Relaxed structures: Fm-3m CaF2(110) on Pnma CaSnO3(100)

2 cells of CaF2(110) on 1 of CaSnO3(100), with [001] along [001]; the film is strained by +2.7% and +1.5% in the plane and −2.0% along its normal. The learned potential PET-MAD placed the film on the substrate, for up to three pairs of terminations. DFT then relaxed up to 6 Å on each side of the interface, with the rest of the substrate held and the rest of the film rigid, and the same atoms of each slab alone.

The interface (34 Ca, 40 F, 42 O and 14 Sn atoms), relaxed in r2SCAN+rVV10:
130
Lattice="5.5101 0 0 0 7.8854 0 0 0 51.2" pbc="T T F"
O 3.823 0.141 6.565
O 3.823 3.803 6.565
O 0.665 1.971 7.224
Ca 2.985 5.915 7.201
Sn 5.473 0.09 7.61
Ca 2.873 1.973 7.585
Sn 5.473 3.852 7.609
O 5.249 5.913 7.651
O 1.73 4.329 8.553
O 1.729 7.498 8.555
O 4.532 0.382 9.366
O 4.531 3.558 9.364
O 2.195 1.971 10.076
Ca 0.1 5.914 10.053
Sn 2.762 0.019 10.324
Sn 2.761 3.922 10.325
O 3.309 5.913 10.49
Ca 5.467 1.971 10.72
O 1.115 4.371 11.495
O 1.115 7.458 11.496
O 3.842 0.425 12.049
O 3.842 3.517 12.049
Ca 2.678 5.914 12.884
O 0.57 1.971 12.973
Sn 0 0 13.19
Sn 0 3.943 13.19
O 4.94 5.914 13.408
Ca 2.832 1.971 13.496
O 1.668 4.368 14.331
O 1.668 7.46 14.331
O 4.423 0.425 14.89
O 4.423 3.517 14.89
Ca 0.077 5.914 15.725
O 2.185 1.971 15.814
Sn 2.755 0 16.032
Sn 2.755 3.943 16.032
O 3.325 5.914 16.249
Ca 5.433 1.971 16.338
O 1.087 4.368 17.173
O 1.087 7.46 17.173
O 3.842 0.425 17.732
O 3.842 3.517 17.732
Ca 2.678 5.914 18.567
O 0.57 1.971 18.655
Sn 0 0 18.873
Sn 0 3.943 18.873
O 4.94 5.914 19.09
Ca 2.832 1.971 19.179
O 1.668 4.368 20.014
O 1.668 7.46 20.014
O 4.388 0.414 20.572
O 4.388 3.529 20.572
Ca 0.051 5.914 21.303
O 2.269 1.971 21.534
Sn 2.748 3.979 21.772
Sn 2.748 7.849 21.772
Ca 0.009 1.971 21.856
O 3.33 5.914 21.923
O 0.909 4.27 22.624
O 0.909 7.558 22.624
O 3.614 0.345 23.643
O 3.614 3.598 23.643
O 0.289 1.972 24.222
Sn 5.465 4.008 24.335
Sn 5.465 7.821 24.335
O 4.889 5.914 24.754
Ca 2.483 1.972 25.074
Ca 2.663 5.914 25.141
O 1.451 4.042 25.606
O 1.451 7.787 25.606
F 2.695 1.972 27.408
F 2.743 5.915 27.471
F 0.009 1.972 27.731
Ca 1.223 3.954 27.825
Ca 1.223 7.876 27.825
F 0.069 5.915 27.877
F 2.652 0.01 29.546
Ca 4.026 1.972 29.495
F 2.652 3.935 29.546
Ca 4.024 5.915 29.517
F 5.324 0.027 29.632
F 5.324 3.918 29.632
F 2.624 1.972 31.415
F 2.619 5.915 31.419
F 5.41 5.915 31.44
Ca 1.251 0.005 31.463
F 5.41 1.972 31.45
Ca 1.251 3.939 31.463
F 2.647 0 33.316
F 5.369 0.001 33.316
Ca 4.009 1.973 33.316
F 2.647 3.943 33.316
F 5.369 3.944 33.316
Ca 4.009 5.915 33.316
Ca 1.254 0.001 35.196
F 2.614 1.973 35.196
F 5.402 1.972 35.196
Ca 1.254 3.944 35.196
F 2.614 5.915 35.196
F 5.402 5.914 35.196
F 2.647 0 37.076
F 5.369 0.001 37.075
Ca 4.009 1.973 37.076
F 2.647 3.943 37.076
F 5.369 3.944 37.075
Ca 4.009 5.915 37.076
Ca 1.254 0.001 38.956
F 2.614 1.973 38.956
F 5.402 1.972 38.956
Ca 1.254 3.944 38.956
F 2.614 5.915 38.956
F 5.402 5.914 38.956
F 2.647 -0.001 40.847
F 5.373 -0.001 40.847
Ca 4.009 1.973 40.806
F 2.647 3.942 40.847
F 5.373 3.942 40.847
Ca 4.009 5.916 40.806
F 2.603 1.97 42.691
F 5.409 1.97 42.69
F 2.603 5.913 42.691
F 5.409 5.912 42.69
Ca 1.253 3.941 42.799
Ca 1.253 7.884 42.799
Ca 4.007 1.968 44.425
Ca 4.007 5.911 44.425
F 2.727 3.94 44.608
F 5.291 3.941 44.604
F 2.727 7.883 44.608
F 5.291 7.883 44.604

The strained slab of Fm-3m CaF2(110) alone (20 Ca and 40 F atoms), relaxed in r2SCAN+rVV10:
60
Lattice="5.5101 0 0 0 7.8854 0 0 0 30.24" pbc="T T F"
F 2.542 1.973 6.666
F 5.478 1.972 6.666
F 2.542 5.915 6.666
F 5.478 5.915 6.666
Ca 1.255 0.001 6.825
Ca 1.255 3.944 6.825
Ca 4.01 1.973 8.463
Ca 4.01 5.915 8.463
F 2.656 0.001 8.566
F 5.364 0.001 8.566
F 2.656 3.944 8.566
F 5.364 3.944 8.566
Ca 1.255 0.002 10.449
F 2.617 1.973 10.414
F 5.402 1.973 10.414
Ca 1.255 3.945 10.449
F 2.617 5.916 10.414
F 5.402 5.916 10.414
F 2.648 0.002 12.3
F 5.37 0.003 12.3
Ca 4.01 1.974 12.3
F 2.648 3.945 12.3
F 5.37 3.946 12.3
Ca 4.01 5.917 12.3
Ca 1.254 0.003 14.18
F 2.615 1.974 14.18
F 5.403 1.974 14.18
Ca 1.254 3.946 14.18
F 2.615 5.917 14.18
F 5.403 5.916 14.18
F 2.648 0.002 16.06
F 5.37 0.003 16.06
Ca 4.01 1.974 16.06
F 2.648 3.945 16.06
F 5.37 3.946 16.06
Ca 4.01 5.917 16.06
Ca 1.254 0.003 17.94
F 2.615 1.974 17.939
F 5.403 1.974 17.94
Ca 1.254 3.946 17.94
F 2.615 5.917 17.939
F 5.403 5.916 17.94
F 2.648 0.001 19.831
F 5.374 0.001 19.831
Ca 4.01 1.975 19.79
F 2.648 3.944 19.831
F 5.374 3.944 19.831
Ca 4.01 5.917 19.79
F 2.604 1.972 21.675
F 5.41 1.971 21.674
F 2.604 5.915 21.675
F 5.41 5.914 21.674
Ca 1.254 0 21.783
Ca 1.254 3.943 21.783
Ca 4.008 1.97 23.409
Ca 4.008 5.913 23.409
F 5.292 0 23.588
F 2.727 3.942 23.592
F 5.292 3.943 23.588
F 2.727 7.884 23.592
